Relaxed structures: I4/mmm SnF4(001) on Fddd Sc2Te3(001)

6 cells of SnF4(001) on 2 of Sc2Te3(001), with [100] along [100]; the film is strained by +1.6% and −4.2% in the plane and +0.5% along its normal. The learned potential PET-MAD placed the film on the substrate, for up to three pairs of terminations. DFT then relaxed up to 6 Å on each side of the interface, with the rest of the substrate held and the rest of the film rigid, and the same atoms of each slab alone.

The interface (120 F, 32 Sc, 30 Sn and 48 Te atoms), relaxed in r2SCAN+rVV10:
230
Lattice="-4.7678 6.7459 0 -9.5447 -6.7459 0 0 0 57.6" pbc="T T F"
Te -9.681 -1.777 6.968
Te -2.524 -1.777 6.968
Te -11.783 1.778 6.972
Te -4.627 1.778 6.972
Sc -11.927 -3.367 7.517
Sc -4.771 -3.367 7.517
Sc -8.351 -3.371 9.015
Sc -10.735 0.004 9.015
Sc -3.579 0.004 9.015
Sc -5.963 3.374 9.015
Te -13.184 -1.579 9.223
Te -6.028 -1.579 9.223
Te -8.289 1.582 9.223
Te -1.132 1.582 9.223
Te -7.147 -5.038 11.139
Te -9.549 -1.707 11.139
Te -4.759 1.708 11.139
Te -7.16 5.039 11.139
Sc -11.928 -3.37 11.209
Sc -4.771 -3.37 11.209
Sc -8.351 -3.373 13.245
Te -5.963 -1.687 13.217
Te -8.349 1.687 13.217
Te -1.193 1.687 13.217
Sc -5.962 3.373 13.245
Te -3.575 5.059 13.217
Sc -4.772 -3.373 15.264
Te -9.56 -1.661 15.274
Te -2.404 -1.661 15.274
Sc -7.156 0 15.284
Sc 0 0 15.284
Te -11.909 1.661 15.274
Te -4.752 1.661 15.274
Sc -2.384 3.373 15.264
Sc -8.351 -3.373 17.303
Te -5.965 -1.685 17.331
Te -8.348 1.685 17.331
Te -1.192 1.685 17.331
Sc -5.962 3.373 17.303
Te -3.576 5.061 17.331
Te -7.159 -5.058 19.398
Te -9.542 -1.688 19.398
Sc -7.156 0 19.426
Sc 0 0 19.426
Te -4.771 1.688 19.398
Te -7.154 5.058 19.398
Sc -8.351 -3.373 21.446
Sc -5.962 3.373 21.446
Te -5.947 -1.711 21.455
Sc -10.734 0 21.465
Sc -3.578 0 21.465
Te -8.366 1.711 21.455
Te -1.21 1.712 21.455
Te -3.558 5.034 21.455
Te -9.543 -1.686 23.512
Te -2.387 -1.686 23.512
Sc -7.156 0 23.484
Sc 0 0 23.484
Te -11.925 1.686 23.512
Te -4.769 1.686 23.512
Te -13.114 -1.685 25.515
Te -5.957 -1.689 25.524
Te -8.348 1.691 25.528
Te -1.218 1.687 25.498
Sc -10.727 0.005 25.597
Sc -3.589 -0.007 25.627
Sc -9.554 -6.723 27.598
Te -7.152 -5.04 27.59
Sc -11.915 -3.386 27.615
Sc -4.776 -3.373 27.641
Te -9.535 -1.694 27.591
Sc -7.157 -0.005 27.625
Te -2.41 -1.679 27.676
Te -4.762 1.67 27.677
Te -12.978 -1.583 29.522
Te -6.06 -1.756 29.591
Te -1.288 1.623 29.582
Te -8.279 1.736 29.596
Sc -3.69 -0.08 29.837
Sc -10.635 0.071 29.759
F -9.691 -1.122 31.122
F -11.444 1.362 31.126
F -3.151 -1.522 31.297
F -4.867 0.906 31.298
F -3.141 2.995 31.646
F -5.38 6.162 31.645
F -7.493 -0.11 32.495
F -9.755 3.092 32.497
F -7.792 -2.985 32.763
F -6.928 2.692 32.767
F -8.41 -5.74 33.053
F -10.604 -2.646 33.056
Sn -3.487 -2.455 33.087
Sn -9.041 -1.334 33.126
Sn -5.864 0.904 33.087
Sn -11.422 2.039 33.125
F -4.842 -0.894 33.202
F -10.263 0.333 33.224
F -1.601 1.398 33.327
F -3.825 4.885 33.425
Sn -0.339 -0.241 33.486
Sn -2.728 3.134 33.487
F -1.953 -1.373 33.732
F -4.33 1.985 33.738
F -6.728 -4.637 35.043
F -9.011 -1.429 35.045
F -6.254 0.784 34.956
F -8.496 3.968 34.955
F -9.5 -4.181 35.249
F -6.325 -1.942 35.255
F -11.837 -0.78 35.253
F -3.166 0.292 35.266
F -8.78 1.374 35.258
F -5.516 3.686 35.263
F -0.247 -0.166 35.37
F -2.623 3.195 35.372
F -7.908 -3.057 37.149
F -10.691 -2.5 37.149
F -4.726 -0.808 37.149
F -7.509 -0.251 37.149
F -10.292 0.316 37.149
F -13.075 0.873 37.149
F -1.545 1.44 37.149
F -4.328 1.997 37.149
F -7.11 2.564 37.149
F -9.893 3.122 37.149
F -3.929 4.813 37.149
F -6.712 5.37 37.149
Sn -9.496 -4.186 37.151
Sn -6.314 -1.937 37.151
Sn -11.88 -0.813 37.151
Sn -3.133 0.312 37.151
Sn -8.698 1.436 37.151
Sn -5.516 3.685 37.151
F -6.715 -4.745 39.071
F -9.497 -4.184 39.054
F -3.533 -2.497 39.071
F -6.316 -1.936 39.054
F -9.099 -1.372 39.071
F -11.881 -0.811 39.054
F -0.352 -0.248 39.071
F -3.134 0.313 39.054
F -5.917 0.876 39.071
F -8.699 1.437 39.054
F -2.736 3.125 39.071
F -5.518 3.686 39.054
F -8.307 -5.868 40.973
F -5.125 -3.619 40.973
F -7.908 -3.062 40.973
F -10.691 -2.495 40.973
Sn -9.097 -1.375 40.975
F -1.944 -1.371 40.973
F -4.726 -0.813 40.973
F -7.509 -0.246 40.973
F -10.292 0.311 40.973
Sn -5.915 0.874 40.975
F -1.545 1.435 40.973
Sn -11.481 1.998 40.975
F -4.328 2.002 40.973
F -7.11 2.559 40.973
Sn -2.734 3.122 40.975
Sn -8.299 4.247 40.975
F -3.929 4.808 40.973
Sn -5.118 6.495 40.975
F -9.498 -4.183 42.895
F -6.316 -1.935 42.895
F -9.098 -1.374 42.878
F -11.882 -0.81 42.895
F -3.135 0.314 42.895
F -5.917 0.875 42.878
F -8.7 1.438 42.895
F -11.482 1.999 42.878
F -2.735 3.124 42.878
F -5.519 3.687 42.895
F -8.301 4.248 42.878
F -5.119 6.497 42.878
Sn -9.496 -4.186 44.799
F -7.908 -3.057 44.797
F -10.691 -2.5 44.797
Sn -6.314 -1.937 44.799
Sn -11.88 -0.813 44.799
F -4.726 -0.808 44.797
F -7.509 -0.251 44.797
F -10.292 0.316 44.797
Sn -3.133 0.312 44.799
F -13.075 0.873 44.797
Sn -8.698 1.436 44.799
F -1.545 1.44 44.797
F -4.328 1.997 44.797
F -7.11 2.564 44.797
F -9.893 3.122 44.797
Sn -5.516 3.685 44.799
F -3.929 4.813 44.797
F -6.712 5.37 44.797
F -9.499 -4.188 46.692
F -6.317 -1.939 46.692
F -11.883 -0.815 46.692
F -3.136 0.31 46.692
F -8.701 1.434 46.692
F -5.52 3.683 46.692
F -9.093 -1.393 46.826
F -5.912 0.856 46.826
F -11.477 1.98 46.826
F -2.73 3.104 46.826
F -8.296 4.229 46.826
F -5.114 6.478 46.826
F -8.331 -5.847 48.711
F -5.149 -3.598 48.711
F -10.715 -2.474 48.711
Sn -9.08 -1.411 48.719
F -1.968 -1.349 48.711
F -7.533 -0.225 48.711
Sn -5.898 0.837 48.719
Sn -11.463 1.961 48.719
F -4.352 2.023 48.711
Sn -2.716 3.086 48.719
Sn -8.282 4.21 48.719
Sn -5.1 6.459 48.719
F -7.886 -3.085 48.753
F -4.704 -0.836 48.753
F -10.27 0.288 48.753
F -1.523 1.412 48.753
F -7.088 2.537 48.753
F -3.906 4.785 48.753
F -9.081 -1.419 50.598
F -5.9 0.829 50.598
F -11.465 1.954 50.598
F -2.718 3.078 50.598
F -8.284 4.202 50.598
F -5.102 6.451 50.598

The strained slab of I4/mmm SnF4(001) alone (120 F and 30 Sn atoms), relaxed in r2SCAN+rVV10:
150
Lattice="-4.7678 6.7459 0 -9.5447 -6.7459 0 0 0 33.6" pbc="T T F"
F -2.738 3.121 7.126
F -5.114 6.499 7.126
F -6.602 -4.565 7.316
F -8.873 -1.335 7.311
F -6.112 0.844 7.315
F -8.389 4.072 7.314
F -10.904 -2.173 8.935
F -12.835 0.556 8.947
F -2.156 -1.056 8.955
F -1.288 1.617 8.972
F -4.095 1.689 8.959
Sn -2.726 3.13 8.998
F -4.166 4.64 8.972
Sn -5.11 6.502 8.999
F -4.842 -0.898 9.108
F -10.148 0.405 9.11
F -8.045 -3.166 9.166
Sn -3.518 -2.485 9.173
Sn -9.099 -1.376 9.169
Sn -5.895 0.879 9.174
Sn -11.476 1.987 9.174
F -6.957 2.665 9.165
F -5.118 -3.614 9.419
F -7.495 -0.252 9.422
F -0.342 -0.243 10.885
F -2.72 3.139 10.884
F -9.207 -1.461 11.054
F -5.797 0.965 11.061
F -11.59 1.918 11.06
F -8.177 4.334 11.06
F -9.519 -4.202 11.191
F -6.323 -1.939 11.193
F -11.898 -0.824 11.19
F -3.099 0.34 11.19
F -8.678 1.454 11.191
F -5.479 3.713 11.191
F -8.3 -5.864 13.078
Sn -9.489 -4.177 13.08
F -5.119 -3.616 13.078
F -7.901 -3.049 13.078
F -10.684 -2.491 13.078
Sn -6.307 -1.929 13.08
F -1.937 -1.367 13.078
Sn -11.873 -0.804 13.08
F -4.72 -0.8 13.078
F -7.503 -0.243 13.078
F -10.285 0.324 13.078
Sn -3.126 0.32 13.08
Sn -8.691 1.445 13.08
F -1.538 1.449 13.078
F -4.321 2.006 13.078
F -7.104 2.573 13.078
Sn -5.51 3.693 13.08
F -3.922 4.822 13.078
F -6.708 -4.737 15
F -9.49 -4.176 14.983
F -3.527 -2.488 15
F -6.309 -1.927 14.983
F -9.092 -1.364 15
F -11.874 -0.803 14.983
F -0.345 -0.24 15
F -3.127 0.321 14.983
F -5.911 0.885 15
F -8.693 1.446 14.983
F -2.729 3.133 15
F -5.511 3.694 14.983
F -8.3 -5.859 16.902
Sn -6.706 -4.739 16.904
F -5.118 -3.611 16.902
F -7.901 -3.054 16.902
F -10.684 -2.486 16.902
Sn -3.525 -2.491 16.904
Sn -9.09 -1.366 16.904
F -1.937 -1.362 16.902
F -4.72 -0.805 16.902
F -7.502 -0.238 16.902
Sn -0.343 -0.242 16.904
F -10.285 0.319 16.902
Sn -5.909 0.882 16.904
F -1.538 1.444 16.902
F -4.321 2.011 16.902
F -7.104 2.568 16.902
Sn -2.727 3.131 16.904
F -3.922 4.817 16.902
F -6.708 -4.738 18.807
F -9.491 -4.175 18.824
F -3.526 -2.489 18.807
F -6.31 -1.926 18.824
F -9.092 -1.365 18.807
F -11.875 -0.802 18.824
F -0.344 -0.241 18.807
F -3.128 0.322 18.824
F -5.91 0.884 18.807
F -8.693 1.447 18.824
F -2.728 3.132 18.807
F -5.512 3.695 18.824
F -8.3 -5.864 20.726
Sn -9.489 -4.177 20.727
F -5.119 -3.616 20.726
F -7.901 -3.049 20.726
F -10.684 -2.491 20.726
Sn -6.307 -1.929 20.727
F -1.937 -1.367 20.726
Sn -11.873 -0.804 20.727
F -4.72 -0.8 20.726
F -7.503 -0.243 20.726
F -10.285 0.324 20.726
Sn -3.126 0.32 20.727
Sn -8.691 1.445 20.727
F -1.538 1.449 20.726
F -4.321 2.006 20.726
F -7.104 2.573 20.726
Sn -5.51 3.693 20.727
F -3.922 4.822 20.726
F -9.492 -4.179 22.621
F -6.311 -1.93 22.621
F -11.876 -0.806 22.621
F -3.129 0.318 22.621
F -8.695 1.442 22.621
F -5.513 3.691 22.621
F -9.086 -1.384 22.755
F -5.905 0.864 22.755
F -11.47 1.989 22.755
F -2.723 3.113 22.755
F -8.289 4.237 22.755
F -5.107 6.486 22.755
F -8.324 -5.838 24.64
F -5.143 -3.59 24.64
F -10.708 -2.465 24.64
Sn -9.073 -1.403 24.648
F -1.961 -1.341 24.64
F -7.527 -0.217 24.64
Sn -5.891 0.846 24.648
Sn -11.457 1.97 24.648
F -4.345 2.032 24.64
Sn -2.71 3.094 24.648
Sn -8.275 4.219 24.648
Sn -5.094 6.467 24.648
F -7.879 -3.076 24.681
F -4.697 -0.828 24.681
F -10.263 0.296 24.681
F -1.516 1.421 24.681
F -7.081 2.545 24.681
F -3.9 4.794 24.681
F -9.075 -1.411 26.527
F -5.893 0.838 26.527
F -11.459 1.962 26.527
F -2.712 3.087 26.527
F -8.277 4.211 26.527
F -5.096 6.46 26.527
